Relaxed crystal structures

RuAs2O6 (P42/mnm), relaxed in r2SCAN:
{"group": "P4_2/mnm", "cell": {"a": 4.519, "c": 9.089}, "sites": [["As", "4e", 0, 0, 0.3322], ["Ru", "2a", 0, 0, 0], ["O", "4f", 0.3112, 0.3112, 0], ["O", "8j", 0.3026, 0.3026, 0.3269]]}

RhAs2O6 (P42/mnm), relaxed in r2SCAN:
{"group": "P4_2/mnm", "cell": {"a": 4.516, "c": 8.991}, "sites": [["As", "4e", 0, 0, 0.3331], ["Rh", "2a", 0, 0, 0], ["O", "4f", 0.3159, 0.3159, 0], ["O", "8j", 0.3019, 0.3019, 0.3256]]}
